Relaxed structures: I41/amd Mg2NF(001) on P63/mmc YSF(10-10)

4 cells of Mg2NF(001) on 1 of YSF(10-10), with [100] along [1-210]; the film is strained by +0.5% and −3.1% in the plane and +1.3% along its normal. The learned potential PET-MAD placed the film on the substrate, for up to three pairs of terminations. DFT then relaxed up to 6 Å on each side of the interface, with the rest of the substrate held and the rest of the film rigid, and the same atoms of each slab alone.

The interface (56 F, 64 Mg, 32 N, 24 S and 24 Y atoms), relaxed in r2SCAN+rVV10:
200
Lattice="4.0266 0 0 0 16.708 0 0 0 56" pbc="T T F"
F 2.008 4.375 7.406
S 0.001 1.467 7.962
Y 4.019 4.144 8.316
S 0.004 6.968 8.267
Y 2.014 0.692 9.486
Y 2.016 8.198 9.465
F 2.014 12.564 9.515
F 2.017 3.252 9.666
S 0.004 15.524 10.391
F 0.003 4.552 10.48
S 0 9.873 10.491
Y 4.026 12.713 10.648
Y 2.012 4.185 11.771
S 2.015 6.934 11.809
F 2.017 13.079 11.861
S 2.013 1.499 12.037
F 4.025 4.122 12.842
Y 0.002 8.441 12.882
F 0.002 12.199 12.856
Y 0.001 16.642 12.895
F 2.013 4.177 14.077
S 2.013 9.796 14.077
Y 2.013 12.531 14.077
S 2.013 15.266 14.077
S 0 1.442 15.24
Y 0 4.177 15.24
S 0 6.912 15.24
F 0 12.531 15.24
Y 2.013 0 16.402
F 2.013 4.177 16.402
Y 2.013 8.354 16.402
F 2.013 12.531 16.402
F 0 4.177 17.565
S 0 9.796 17.565
Y 0 12.531 17.565
S 0 15.266 17.565
S 2.013 1.442 18.727
Y 2.013 4.177 18.727
S 2.013 6.912 18.727
F 2.013 12.531 18.727
Y 0 0 19.889
F 0 4.177 19.889
Y 0 8.354 19.889
F 0 12.531 19.889
F 2.013 4.177 21.052
S 2.013 9.796 21.052
Y 2.013 12.531 21.052
S 2.013 15.266 21.052
S 0 1.442 22.214
Y 0 4.177 22.214
S 0 6.912 22.214
F 0 12.531 22.214
Y 2.013 0.077 23.319
F 2.014 3.742 23.408
F 2.012 12.49 23.422
Y 2.014 8.319 23.45
S 0 15.178 24.12
F 0 4.501 24.455
Y 4.024 12.479 24.54
S 0.001 9.722 24.598
Y 2.013 4.034 25.626
S 2.01 1.217 25.8
S 2.017 6.802 25.844
F 2.006 12.243 25.781
F 4.016 13.588 26.592
Y 4.021 16.076 26.581
F 4.026 3.871 26.77
Y 0.005 8.319 27.016
S 2.02 9.872 27.878
Y 2.027 12.703 28.045
S 2.006 15.388 28.113
F 0.013 12.18 28.667
F 0.005 6.894 28.844
Mg 2.029 6.513 29.81
Mg 2.026 2.405 30.165
F 0.013 2.483 30.193
Mg 2.026 10.37 30.352
N 2.026 12.71 30.462
N 2.026 4.566 30.568
Mg 2.026 15.013 30.565
N 2.027 0.454 30.788
N 2.026 8.276 30.819
F 0.012 10.489 30.799
Mg 0.013 12.663 30.79
F 0.012 14.914 30.836
Mg 0.013 4.391 30.931
Mg 0.013 0.368 31.031
Mg 0.012 8.446 31.12
Mg 2.026 4.489 32.743
Mg 2.026 12.711 32.658
Mg 2.026 0.356 32.849
F 2.026 14.847 32.786
Mg 2.026 8.449 32.886
F 2.026 10.62 32.891
N 0.013 4.416 33.133
N 0.013 12.738 33.156
N 0.013 0.259 33.252
F 2.026 2.397 33.281
N 0.012 8.541 33.265
F 2.026 6.447 33.437
Mg 0.012 10.653 33.529
Mg 0.013 14.843 33.493
Mg 0.013 2.345 33.622
Mg 0.012 6.473 33.648
Mg 0.012 0.224 35.349
Mg 0.012 4.401 35.349
Mg 0.012 8.578 35.349
Mg 0.012 12.755 35.349
N 0.012 2.312 35.717
N 0.012 6.489 35.717
N 0.012 10.666 35.717
N 0.012 14.843 35.717
F 2.026 0.224 35.792
F 2.026 4.401 35.792
F 2.026 8.578 35.792
F 2.026 12.755 35.792
Mg 2.026 2.312 36.124
Mg 2.026 6.489 36.124
Mg 2.026 10.666 36.124
Mg 2.026 14.843 36.124
Mg 0.012 2.312 37.873
Mg 0.012 6.489 37.873
Mg 0.012 10.666 37.873
Mg 0.012 14.843 37.873
F 0.012 0.223 38.205
F 0.012 4.4 38.205
F 0.012 8.577 38.205
F 0.012 12.754 38.205
N 2.026 2.312 38.28
N 2.026 6.489 38.28
N 2.026 10.666 38.28
N 2.026 14.843 38.28
Mg 2.026 0.224 38.648
Mg 2.026 4.401 38.648
Mg 2.026 8.578 38.648
Mg 2.026 12.755 38.648
Mg 2.026 2.312 40.407
Mg 2.026 6.489 40.407
Mg 2.026 10.666 40.407
Mg 2.026 14.843 40.407
N 2.026 0.224 40.775
F 0.012 2.312 40.85
N 2.026 4.401 40.775
F 0.012 6.489 40.85
N 2.026 8.578 40.775
F 0.012 10.666 40.85
N 2.026 12.755 40.775
F 0.012 14.843 40.85
Mg 0.012 0.224 41.182
Mg 0.012 4.401 41.182
Mg 0.012 8.578 41.182
Mg 0.012 12.755 41.182
Mg 2.026 0.224 42.931
Mg 2.026 4.401 42.931
Mg 2.026 8.578 42.931
Mg 2.026 12.755 42.931
N 0.012 0.224 43.338
F 2.026 2.312 43.263
N 0.012 4.401 43.338
F 2.026 6.489 43.263
N 0.012 8.578 43.338
F 2.026 10.666 43.263
N 0.012 12.755 43.338
F 2.026 14.843 43.263
Mg 0.012 2.312 43.706
Mg 0.012 6.489 43.706
Mg 0.012 10.666 43.706
Mg 0.012 14.843 43.706
Mg 0.011 0.223 45.45
Mg 0.011 4.4 45.45
Mg 0.011 8.577 45.45
Mg 0.011 12.754 45.45
N 0.01 2.311 45.832
N 0.01 6.488 45.832
N 0.01 10.665 45.832
N 0.01 14.842 45.832
F 2.024 0.223 45.914
F 2.024 4.399 45.914
F 2.024 8.577 45.914
F 2.024 12.754 45.914
Mg 2.024 2.312 46.262
Mg 2.024 6.489 46.262
Mg 2.024 10.666 46.262
Mg 2.024 14.843 46.262
Mg 0.01 2.31 48.105
Mg 0.01 6.487 48.105
Mg 0.01 10.664 48.105
Mg 0.01 14.841 48.105
N 2.022 2.312 48.367
N 2.022 6.489 48.367
N 2.022 10.666 48.367
N 2.022 14.843 48.367
F 0.01 0.223 48.622
F 0.01 4.399 48.622
F 0.01 8.576 48.622
F 0.01 12.754 48.622
Mg 2.023 0.223 48.682
Mg 2.023 4.4 48.682
Mg 2.023 8.577 48.682
Mg 2.023 12.754 48.682

The strained slab of I41/amd Mg2NF(001) alone (32 F, 64 Mg and 32 N atoms), relaxed in r2SCAN+rVV10:
128
Lattice="4.0266 0 0 0 16.708 0 0 0 32" pbc="T T F"
Mg 2.026 2.32 6.876
Mg 2.026 6.496 6.888
Mg 2.026 10.673 6.881
Mg 2.026 14.851 6.894
F 0.013 2.32 7.015
F 0.013 6.496 7.03
F 0.013 10.673 7.022
F 0.013 14.851 7.039
N 2.026 0.233 7.146
N 2.026 4.407 7.146
N 2.026 8.585 7.146
N 2.026 12.761 7.146
Mg 0.013 0.234 7.435
Mg 0.013 4.407 7.435
Mg 0.013 8.585 7.435
Mg 0.013 12.761 7.435
Mg 2.026 0.234 9.262
Mg 2.026 4.407 9.262
Mg 2.026 8.586 9.262
Mg 2.026 12.76 9.262
F 2.026 2.32 9.53
F 2.026 6.497 9.517
F 2.026 10.673 9.524
F 2.026 14.851 9.511
N 0.013 0.232 9.699
N 0.013 4.408 9.698
N 0.013 8.585 9.698
N 0.013 12.762 9.699
Mg 0.013 2.32 10.066
Mg 0.013 6.497 10.063
Mg 0.013 10.674 10.065
Mg 0.013 14.851 10.061
Mg 0.013 0.231 11.832
Mg 0.013 4.408 11.832
Mg 0.013 8.585 11.832
Mg 0.013 12.762 11.832
N 0.013 2.32 12.2
N 0.013 6.497 12.2
N 0.013 10.674 12.2
N 0.013 14.851 12.2
F 2.026 0.231 12.274
F 2.026 4.408 12.274
F 2.026 8.585 12.274
F 2.026 12.762 12.274
Mg 2.027 2.32 12.607
Mg 2.027 6.497 12.607
Mg 2.027 10.674 12.607
Mg 2.027 14.851 12.607
Mg 0.013 2.32 14.356
Mg 0.013 6.497 14.356
Mg 0.013 10.674 14.356
Mg 0.013 14.851 14.356
F 0.013 0.231 14.688
F 0.013 4.408 14.688
F 0.013 8.585 14.688
F 0.013 12.762 14.688
N 2.026 2.32 14.763
N 2.026 6.497 14.763
N 2.026 10.674 14.763
N 2.026 14.851 14.763
Mg 2.026 0.231 15.131
Mg 2.026 4.408 15.131
Mg 2.026 8.585 15.131
Mg 2.026 12.762 15.131
Mg 2.027 2.32 16.89
Mg 2.027 6.497 16.89
Mg 2.027 10.674 16.89
Mg 2.027 14.851 16.89
N 2.026 0.231 17.258
F 0.013 2.32 17.332
N 2.026 4.408 17.258
F 0.013 6.497 17.332
N 2.026 8.585 17.258
F 0.013 10.674 17.332
N 2.026 12.762 17.258
F 0.013 14.851 17.332
Mg 0.013 0.231 17.665
Mg 0.013 4.408 17.665
Mg 0.013 8.585 17.665
Mg 0.013 12.762 17.665
Mg 2.026 0.231 19.414
Mg 2.026 4.408 19.414
Mg 2.026 8.585 19.414
Mg 2.026 12.762 19.414
F 2.026 2.319 19.745
F 2.026 6.496 19.745
F 2.026 10.673 19.745
F 2.026 14.851 19.745
N 0.013 0.231 19.821
N 0.013 4.408 19.821
N 0.013 8.585 19.821
N 0.013 12.762 19.821
Mg 0.013 2.32 20.189
Mg 0.013 6.497 20.189
Mg 0.013 10.674 20.189
Mg 0.013 14.851 20.189
Mg 0.012 0.23 21.933
Mg 0.012 4.407 21.933
Mg 0.012 8.584 21.933
Mg 0.012 12.761 21.933
N 0.011 2.319 22.314
N 0.011 6.496 22.314
N 0.011 10.673 22.314
N 0.011 14.85 22.314
F 2.025 0.23 22.397
F 2.025 4.407 22.397
F 2.025 8.584 22.397
F 2.025 12.761 22.397
Mg 2.025 2.319 22.745
Mg 2.025 6.496 22.745
Mg 2.025 10.673 22.745
Mg 2.025 14.85 22.745
Mg 0.011 2.318 24.588
Mg 0.011 6.495 24.588
Mg 0.011 10.672 24.588
Mg 0.011 14.849 24.588
N 2.023 2.32 24.849
N 2.023 6.497 24.849
N 2.023 10.674 24.849
N 2.023 14.851 24.849
F 0.011 0.23 25.105
F 0.011 4.407 25.105
F 0.011 8.584 25.105
F 0.011 12.761 25.105
Mg 2.023 0.231 25.165
Mg 2.023 4.408 25.165
Mg 2.023 8.585 25.165
Mg 2.023 12.762 25.165
